Relaxed point defects in BeSiSb2 (I-42d)

Each is one defect in a periodic cell, named by the atoms that it adds and removes. Nearby atoms may have rearranged, and its site needn't be the most stable one. Unless it was free, the lattice is the bulk crystal's, which may come from another functional.

Sb in place of one Be atom (Be11Sb25Si12, charge +2, atomic moments summing to 0.4 μB), loosely relaxed in r2SCAN:
48
Lattice="2.9076 -8.7229 -5.8121 2.9076 8.7229 -5.8121 8.7229 -2.9076 5.8121" pbc="T T T"
Be 5.87 -2.968 -8.66
Si 8.793 -0.041 -8.655
Be 5.767 2.962 -8.672
Sb 7.28 -1.579 -7.251
Sb 4.367 -4.247 -7.218
Sb 4.369 1.585 -7.247
Si 5.891 -5.793 -5.831
Be 8.728 -2.893 -5.81
Si 5.835 0.008 -5.824
Si 11.599 0.042 -5.783
Be 8.712 2.897 -5.813
Si 5.836 5.76 -5.786
Sb 4.261 -1.451 -4.387
Sb 10.038 -1.444 -4.357
Sb 7.394 1.459 -4.361
Sb 4.224 4.341 -4.355
Sb 7.418 -4.327 -4.339
Sb 4.428 -7.089 -4.147
Sb 12.952 -4.598 -4.096
Be 2.982 0.073 -2.996
Si 11.596 2.848 -2.963
Be 8.652 5.756 -2.987
Be 8.723 -5.81 -2.916
Si 5.809 -2.902 -2.9
Be 8.708 0.005 -2.919
Si 5.823 2.911 -2.916
Si 11.556 -2.861 -2.828
Sb 9.952 -10.088 -1.694
Sb 1.701 -1.531 -1.698
Sb 7.267 -1.325 -1.461
Sb 4.388 1.324 -1.464
Sb 10.174 1.307 -1.455
Sb 7.243 4.512 -1.461
Sb 7.278 -7.112 -1.428
Sb 4.379 -4.495 -1.432
Sb 10.135 -4.485 -1.42
Si 8.656 2.872 -0.065
Be 11.627 -5.793 -0.01
Si 8.689 -2.904 0.008
Be 5.814 -0.016 -0.029
Be 11.629 0.001 -0.01
Sb 11.603 5.775 -0.006
Sb 10.318 -7.271 1.423
Sb 7.131 -4.376 1.447
Sb 4.478 -1.448 1.41
Sb 10.291 -1.445 1.431
Sb 7.105 1.45 1.429
Si 8.762 0.069 2.844

Be in place of one Sb atom (Be13Sb23Si12, charge -1, atomic moments summing to 0.9 μB), loosely relaxed in r2SCAN:
48
Lattice="2.9076 -8.7229 -5.8121 2.9076 8.7229 -5.8121 8.7229 -2.9076 5.8121" pbc="T T T"
Be 5.829 -2.912 -8.705
Sb 7.301 -1.564 -7.289
Sb 4.412 1.569 -7.297
Sb 4.392 -4.246 -7.248
Be 8.701 -2.929 -5.819
Si 5.826 -0.028 -5.823
Be 2.94 2.905 -5.829
Be 2.984 -8.634 -5.726
Si 5.597 -5.949 -5.682
Be 4.375 -7.251 -4.357
Sb 7.325 -4.408 -4.412
Sb 4.235 -1.458 -4.352
Sb 10.049 -1.472 -4.362
Sb 7.38 1.46 -4.362
Sb 4.261 4.365 -4.359
Sb 13.252 -4.322 -4.336
Si 5.598 -8.597 -3.05
Be 2.976 -5.908 -3.009
Be 8.683 -5.815 -2.933
Si 5.83 -2.919 -2.922
Si 11.629 -2.912 -2.896
Be 2.923 0.013 -2.904
Be 8.72 0.004 -2.921
Si 5.804 2.898 -2.875
Sb 7.216 -7.184 -1.517
Sb 4.362 -4.518 -1.503
Sb 10.154 -4.495 -1.463
Sb 7.259 -1.32 -1.453
Sb 10.193 1.33 -1.459
Sb 7.289 4.492 -1.451
Sb 10.218 -10.285 -1.423
Sb 1.479 -1.303 -1.417
Sb 4.307 1.365 -1.4
Si 8.692 -8.719 -0.033
Be 5.822 -5.824 -0.024
Be 11.632 -5.816 -0.022
Si 2.944 -2.911 -0.007
Si 8.726 -2.895 -0.011
Be 5.791 0.01 -0.002
Si 8.76 2.929 0.001
Sb 10.321 -7.307 1.422
Sb 7.151 -4.356 1.448
Sb 7.159 1.468 1.444
Sb 4.437 -1.398 1.492
Sb 10.306 -1.44 1.452
Si 8.755 -5.809 2.912
Be 5.828 -2.88 2.914
Si 8.736 0.03 2.912

Si in place of one Be atom (Be11Sb24Si13, charge +1, atomic moments summing to 0.3 μB), relaxed in r2SCAN:
48
Lattice="2.9076 -8.7229 -5.8121 2.9076 8.7229 -5.8121 8.7229 -2.9076 5.8121" pbc="T T T"
Be 5.859 -2.927 -8.702
Si 8.755 -0.041 -8.694
Be 5.773 2.921 -8.712
Sb 4.361 -4.219 -7.254
Sb 7.278 -1.584 -7.251
Sb 4.365 1.588 -7.243
Si 5.841 -5.809 -5.85
Be 8.718 -2.912 -5.81
Si 5.809 -0.012 -5.817
Si 11.602 0.034 -5.793
Be 2.91 2.917 -5.818
Be 8.709 2.894 -5.817
Si 5.855 5.779 -5.796
Sb 4.223 -1.456 -4.359
Sb 10.037 -1.452 -4.358
Sb 7.383 1.448 -4.366
Sb 4.242 4.354 -4.357
Sb 4.305 -7.213 -4.28
Sb 7.384 -4.354 -4.349
Sb 13.092 -4.442 -4.229
Be 2.95 0.055 -2.959
Be 8.719 -5.811 -2.92
Si 5.801 -2.904 -2.901
Si 11.59 -2.865 -2.857
Be 8.709 0.002 -2.921
Si 5.821 2.904 -2.915
Si 11.61 2.891 -2.925
Be 8.693 5.783 -2.938
Sb 1.613 -1.425 -1.558
Sb 10.068 -10.192 -1.541
Sb 7.259 -7.122 -1.454
Sb 4.371 -4.514 -1.455
Sb 7.269 -1.327 -1.459
Sb 4.38 1.325 -1.458
Sb 10.176 1.314 -1.457
Sb 7.253 4.498 -1.456
Sb 10.155 -4.484 -1.444
Be 11.62 -5.8 -0.014
Si 8.7 -2.907 0.007
Be 5.829 -0.002 -0.023
Si 8.695 2.891 -0.04
Si 11.612 5.771 -0.03
Sb 10.304 -7.258 1.442
Sb 4.511 -1.446 1.431
Sb 10.296 -1.44 1.442
Sb 7.124 -4.369 1.459
Sb 7.131 1.453 1.451
Si 8.748 0.039 2.88

Sb in place of one Si atom (Be32Sb65Si31, charge +1), relaxed in r2SCAN:
128
Lattice="0 -11.6305 -11.6242 -11.6305 0 -11.6242 11.6305 0 -11.6242" pbc="T T T"
Sb -1.591 -9.922 -30.643
Sb -4.25 -10.189 -27.607
Sb -1.575 -7.263 -27.614
Sb 1.7 -10.084 -27.48
Be -2.936 -11.604 -26.105
Si -0.015 -8.696 -26.12
Be -2.907 -5.821 -26.144
Be 2.908 -5.815 -26.143
Sb -7.262 -10.308 -24.709
Sb -1.446 -10.301 -24.682
Sb 4.376 -10.295 -24.695
Sb -4.366 -7.147 -24.702
Sb 1.453 -7.129 -24.683
Sb -1.446 -4.488 -24.709
Be -5.81 -11.624 -23.247
Si -2.913 -8.719 -23.24
Si 2.904 -8.728 -23.244
Be -5.817 -5.819 -23.241
Be -0.014 -5.818 -23.238
Be 5.815 -5.818 -23.238
Sb -10.305 -10.178 -21.814
Sb -4.488 -10.175 -21.793
Sb 1.329 -10.175 -21.789
Sb 7.118 -10.165 -21.824
Sb -7.141 -7.284 -21.8
Sb -1.326 -7.279 -21.791
Sb 4.488 -7.279 -21.799
Sb -4.491 -4.357 -21.799
Sb 1.34 -4.373 -21.818
Sb -1.327 -1.463 -21.817
Si -8.684 -11.627 -20.391
Si -2.914 -5.819 -20.351
Be -0.02 -2.943 -20.374
Be -5.818 -8.727 -20.331
Be -0.002 -8.728 -20.329
Be 5.808 -8.728 -20.336
Si -8.716 -5.822 -20.35
Si 2.907 -5.826 -20.347
Be -5.815 -2.912 -20.331
Sb 1.591 -1.72 -19.025
Sb -7.275 -10.062 -18.883
Sb -1.462 -10.056 -18.888
Sb 4.352 -10.055 -18.892
Sb -10.171 -7.393 -18.891
Sb -4.354 -7.399 -18.893
Sb 1.461 -7.401 -18.892
Sb 7.257 -7.382 -18.902
Sb 4.374 -4.257 -18.901
Sb -7.278 -4.239 -18.891
Sb -1.461 -4.246 -18.891
Sb -4.357 -1.578 -18.885
Sb 0.003 -0.008 -17.461
Be -8.7 -8.694 -17.433
Be -2.908 -8.725 -17.428
Be 2.908 -8.726 -17.427
Be 8.681 -8.698 -17.409
Si -5.815 -5.819 -17.45
Si -0.003 -5.826 -17.444
Si 5.816 -5.82 -17.429
Be -8.725 -2.912 -17.427
Be -2.933 -2.944 -17.435
Be 2.946 -2.941 -17.412
Be 8.721 -2.911 -17.427
Sb -4.232 -10.189 -15.989
Sb 1.58 -10.189 -15.991
Sb -7.383 -7.25 -15.981
Sb -1.581 -7.266 -15.986
Sb 4.234 -7.267 -15.984
Sb -10.048 -4.373 -15.984
Sb -4.246 -4.389 -15.983
Sb 1.574 -4.378 -15.992
Sb 7.398 -4.373 -15.985
Sb -7.397 -1.451 -15.987
Sb 4.248 -1.452 -15.984
Sb -1.7 -1.555 -15.855
Si -5.81 -8.727 -14.539
Si 0.002 -8.727 -14.543
Si 5.812 -8.721 -14.528
Be -2.908 -5.824 -14.519
Be 2.906 -5.819 -14.521
Si -5.818 -2.912 -14.54
Si 0.014 -2.944 -14.496
Si 5.818 -2.919 -14.529
Be -8.724 -0.002 -14.526
Be 2.936 -0.034 -14.482
Be 8.723 -0.006 -14.527
Sb -1.447 -10.304 -13.092
Sb 1.445 -7.151 -13.083
Sb -4.371 -7.147 -13.08
Sb -7.258 -4.491 -13.083
Sb -1.453 -4.511 -13.06
Sb 4.366 -4.493 -13.08
Sb -10.183 -1.334 -13.089
Sb -4.375 -1.344 -13.069
Sb 1.446 -1.339 -13.057
Sb 7.262 -1.332 -13.084
Si -2.909 -8.731 -11.642
Si 2.912 -8.725 -11.636
Be 0.011 -5.82 -11.613
Si -8.72 -2.91 -11.642
Si -2.902 -2.913 -11.619
Si 2.914 -2.921 -11.617
Si 8.716 -2.916 -11.636
Be 0 -0.004 -11.601
Be 5.808 -0.014 -11.622
Sb -1.337 -7.269 -10.194
Sb -4.483 -4.361 -10.172
Sb 1.327 -4.361 -10.165
Sb -7.116 -1.476 -10.202
Sb -1.326 -1.465 -10.165
Sb 4.489 -1.466 -10.17
Si 8.686 -0.014 -8.766
Be 0.018 -8.698 -8.747
Si -2.902 -5.814 -8.721
Be -5.806 -2.911 -8.712
Be 0.003 -2.911 -8.704
Si -2.906 -0.002 -8.72
Si 2.908 -0.007 -8.72
Sb -1.459 -4.237 -7.263
Sb -4.351 -1.583 -7.27
Sb 1.461 -1.582 -7.264
Si 0.004 -5.814 -5.817
Si -5.807 -0.007 -5.817
Si -0.001 -0.004 -5.818
Si 5.807 -0.003 -5.817
Sb -1.579 -1.451 -4.365
Si -0.001 -2.912 -2.916
Be -0.002 -0.004 -0.009

Si in place of one Be atom (Be31Sb64Si33, charge +2), relaxed in r2SCAN:
128
Lattice="0 -11.6305 -11.6242 -11.6305 0 -11.6242 11.6305 0 -11.6242" pbc="T T T"
Sb -1.462 -10.044 -30.483
Be -2.92 -8.714 -29.035
Be 2.902 -8.727 -29.043
Sb -4.231 -10.19 -27.601
Sb 1.581 -10.186 -27.601
Sb -1.579 -7.264 -27.6
Si -0.002 -8.729 -26.155
Si 5.804 -8.733 -26.155
Be -2.92 -5.825 -26.147
Be 2.901 -5.827 -26.148
Sb -7.233 -10.31 -24.71
Sb -1.444 -10.307 -24.701
Sb 4.358 -10.303 -24.7
Sb 1.45 -7.155 -24.705
Sb -4.37 -7.147 -24.693
Sb -1.443 -4.518 -24.7
Si -2.904 -8.729 -23.256
Be -5.794 -11.628 -23.238
Si 2.901 -8.728 -23.247
Si 8.683 -8.681 -23.193
Be -5.814 -5.816 -23.233
Be 0.007 -5.836 -23.237
Be 5.814 -5.818 -23.236
Si 2.948 -2.956 -23.193
Sb -4.478 -10.169 -21.794
Sb 1.325 -10.175 -21.795
Sb 7.105 -10.172 -21.794
Sb -7.135 -7.278 -21.781
Sb -1.325 -7.286 -21.8
Sb 4.483 -7.278 -21.803
Sb -4.488 -4.357 -21.78
Sb 1.33 -4.389 -21.783
Sb -10.219 -10.093 -21.711
Sb -1.41 -1.542 -21.71
Si 8.686 -11.581 -20.309
Be -5.807 -8.733 -20.329
Be 0.001 -8.727 -20.335
Be 5.801 -8.711 -20.322
Be 11.585 -8.695 -20.303
Si -2.899 -5.826 -20.349
Si 2.921 -5.83 -20.327
Si 8.71 -5.806 -20.328
Be 0.046 -2.939 -20.303
Be 5.828 -2.925 -20.322
Si 2.945 -0.053 -20.31
Sb -1.462 -10.052 -18.897
Sb 4.347 -10.054 -18.894
Sb -7.27 -10.047 -18.876
Sb -10.159 -7.393 -18.89
Sb -4.353 -7.395 -18.891
Sb 1.459 -7.404 -18.892
Sb 7.272 -7.397 -18.885
Sb -7.272 -4.241 -18.891
Sb -1.469 -4.241 -18.886
Sb 4.358 -4.238 -18.883
Sb -4.36 -1.587 -18.878
Sb 1.461 -1.589 -18.861
Si 5.814 -11.617 -17.439
Be -2.905 -8.726 -17.433
Be 2.913 -8.719 -17.429
Si -5.814 -5.819 -17.442
Si 0.015 -5.812 -17.445
Si 5.814 -5.819 -17.437
Si 11.617 -5.824 -17.446
Be -2.903 -2.907 -17.418
Be 2.918 -2.919 -17.41
Be 8.717 -2.916 -17.431
Si 0 -0.003 -17.422
Si 5.818 -0.019 -17.44
Sb -4.247 -10.175 -15.997
Sb 1.584 -10.197 -16.006
Sb -7.393 -7.266 -15.987
Sb -1.586 -7.251 -16
Sb 4.235 -7.264 -15.983
Sb -10.04 -4.386 -16.003
Sb -4.235 -4.372 -15.988
Sb 1.582 -4.371 -15.975
Sb 7.397 -4.374 -15.987
Sb -7.381 -1.463 -15.996
Sb -1.58 -1.451 -15.975
Sb 4.234 -1.446 -15.976
Be 2.944 -11.598 -14.55
Si 0.043 -8.69 -14.571
Si 11.591 -2.949 -14.571
Be 8.687 -0.04 -14.551
Si 5.825 -8.715 -14.541
Be -2.9 -5.809 -14.522
Be 2.919 -5.812 -14.52
Si -5.801 -2.905 -14.531
Si 0.003 -2.907 -14.53
Si 5.807 -2.923 -14.542
Be -2.904 -0.002 -14.514
Be 2.904 -0.004 -14.515
Sb -1.55 -10.199 -13.162
Sb -10.078 -1.438 -13.163
Sb -4.373 -7.14 -13.098
Sb 1.444 -7.121 -13.071
Sb -7.257 -4.496 -13.101
Sb -1.449 -4.481 -13.082
Sb 4.37 -4.49 -13.071
Sb -4.357 -1.333 -13.072
Sb 1.445 -1.328 -13.076
Sb 7.235 -1.328 -13.086
Si 2.945 -8.698 -11.675
Si 8.689 -2.939 -11.676
Be -0.008 -5.8 -11.612
Si -2.9 -2.91 -11.622
Si 2.906 -2.909 -11.633
Be 0 -0.001 -11.613
Be 5.794 -0.008 -11.615
Sb -1.33 -7.248 -10.159
Sb -4.484 -4.36 -10.177
Sb 1.328 -4.351 -10.176
Sb -7.106 -1.466 -10.17
Sb -1.323 -1.462 -10.173
Sb 4.481 -1.469 -10.172
Si 2.905 -5.81 -8.727
Be -0.001 -2.909 -8.712
Be 5.811 -2.902 -8.706
Si -2.903 -0.004 -8.726
Si 2.906 -0.004 -8.726
Sb -1.459 -4.232 -7.267
Sb -4.347 -1.582 -7.272
Sb 1.464 -1.585 -7.276
Be 2.907 -2.908 -5.812
Si 0.001 -0.004 -5.838
Sb -1.582 -1.442 -4.38
Si 0.001 -0.003 -0.013

Be in place of one Si atom (Be33Sb64Si31, charge -2), relaxed in r2SCAN:
128
Lattice="0 -11.6305 -11.6242 -11.6305 0 -11.6242 11.6305 0 -11.6242" pbc="T T T"
Be -0.002 -11.627 -34.838
Si -2.871 -11.577 -31.927
Be -0.047 -8.749 -31.922
Sb -1.365 -10.141 -30.424
Si 5.796 -11.627 -29.069
Be -2.858 -8.746 -29.089
Si -0.001 -5.831 -29.064
Be -0.002 -11.629 -29.047
Be 2.893 -8.756 -29.026
Sb 1.508 -10.253 -27.712
Sb -4.202 -10.192 -27.622
Sb -1.567 -7.281 -27.598
Be 2.877 -11.574 -26.183
Si 0.064 -8.757 -26.201
Si 5.808 -8.723 -26.157
Be -2.903 -5.821 -26.151
Be 8.72 -11.626 -26.14
Be 2.906 -5.819 -26.146
Sb -7.258 -10.293 -24.705
Sb -1.434 -10.305 -24.75
Sb 4.365 -10.31 -24.709
Sb -4.369 -7.152 -24.707
Sb 1.436 -7.144 -24.708
Sb -1.452 -4.484 -24.7
Be -0.002 -11.629 -23.264
Si -2.889 -8.739 -23.276
Si 2.912 -8.715 -23.264
Be 5.817 -11.621 -23.239
Si -8.734 -8.737 -23.24
Si 8.719 -8.719 -23.242
Be 0.007 -5.811 -23.239
Be 5.813 -5.812 -23.24
Si 2.909 -2.908 -23.241
Sb -10.301 -10.177 -21.761
Sb -4.483 -10.165 -21.808
Sb 1.328 -10.168 -21.812
Sb 7.154 -10.183 -21.789
Sb -7.149 -7.272 -21.801
Sb -1.333 -7.274 -21.806
Sb 4.488 -7.276 -21.793
Sb -4.48 -4.355 -21.8
Sb 1.315 -4.344 -21.788
Sb -1.332 -1.452 -21.764
Si 2.91 -11.623 -20.356
Be -5.82 -8.727 -20.337
Be 0.002 -8.719 -20.341
Be 5.824 -8.723 -20.333
Si -2.897 -5.809 -20.338
Si 2.907 -5.805 -20.35
Be 0.044 -2.877 -20.296
Be 5.803 -2.903 -20.333
Si 2.868 -0.052 -20.301
Sb -7.291 -10.059 -18.908
Sb -1.462 -10.054 -18.899
Sb 4.357 -10.052 -18.887
Sb -10.172 -7.416 -18.888
Sb -4.361 -7.388 -18.895
Sb 1.456 -7.385 -18.893
Sb 7.295 -7.41 -18.882
Sb -7.271 -4.24 -18.894
Sb -1.46 -4.213 -18.886
Sb 4.333 -4.217 -18.88
Sb -4.342 -1.57 -18.91
Sb 1.362 -1.487 -18.798
Si 5.814 -5.814 -17.469
Be 2.855 -2.881 -17.464
Be -2.913 -8.723 -17.431
Be 2.905 -8.716 -17.427
Si -5.816 -5.815 -17.426
Si 0 -5.799 -17.439
Be -8.72 -2.902 -17.431
Be -2.898 -2.871 -17.402
Be 8.723 -2.91 -17.426
Si -5.798 -0.002 -17.445
Sb -1.509 -1.378 -16.086
Sb -4.244 -10.186 -15.989
Sb 1.577 -10.181 -15.981
Sb -7.403 -7.272 -15.994
Sb -1.579 -7.26 -15.99
Sb 4.242 -7.252 -15.988
Sb -10.051 -4.368 -15.992
Sb -4.229 -4.357 -15.996
Sb 7.388 -4.376 -15.99
Sb 1.566 -4.349 -15.975
Sb -7.388 -1.441 -15.987
Sb 4.201 -1.437 -15.996
Si 5.827 -8.734 -14.557
Si -0.065 -2.873 -14.578
Si 5.803 -2.895 -14.556
Be -2.881 -0.057 -14.558
Si -0.005 -8.719 -14.527
Be -2.91 -5.81 -14.522
Be 2.9 -5.807 -14.526
Si -11.624 -2.909 -14.527
Si -5.81 -2.905 -14.533
Be -8.721 -0.001 -14.515
Sb -1.447 -10.3 -13.068
Sb -4.368 -7.147 -13.081
Sb 1.451 -7.144 -13.072
Sb -7.267 -4.481 -13.083
Sb -1.44 -4.484 -13.086
Sb 4.368 -4.477 -13.085
Sb -10.185 -1.325 -13.066
Sb -4.369 -1.318 -13.082
Sb 1.431 -1.325 -13.123
Sb 7.257 -1.334 -13.079
Si 2.889 -2.892 -11.653
Be -0.01 -5.814 -11.615
Be 5.815 -5.813 -11.62
Si -2.914 -2.914 -11.639
Si 8.733 -2.892 -11.617
Be -5.821 -0.005 -11.615
Sb -1.317 -7.281 -10.167
Sb -4.49 -4.351 -10.167
Sb 1.333 -4.354 -10.18
Sb -1.33 -1.461 -10.188
Sb 4.482 -1.464 -10.186
Sb -7.155 -1.444 -10.165
Si -2.909 -5.823 -8.726
Si 2.897 -5.82 -8.714
Be -0.006 -2.909 -8.717
Be 5.818 -2.901 -8.713
Si -2.911 -0.006 -8.73
Sb -1.459 -4.244 -7.266
Sb -4.36 -1.576 -7.263
Sb 1.46 -1.575 -7.277
Si 0 0.001 -5.818
Sb -1.577 -1.446 -4.355
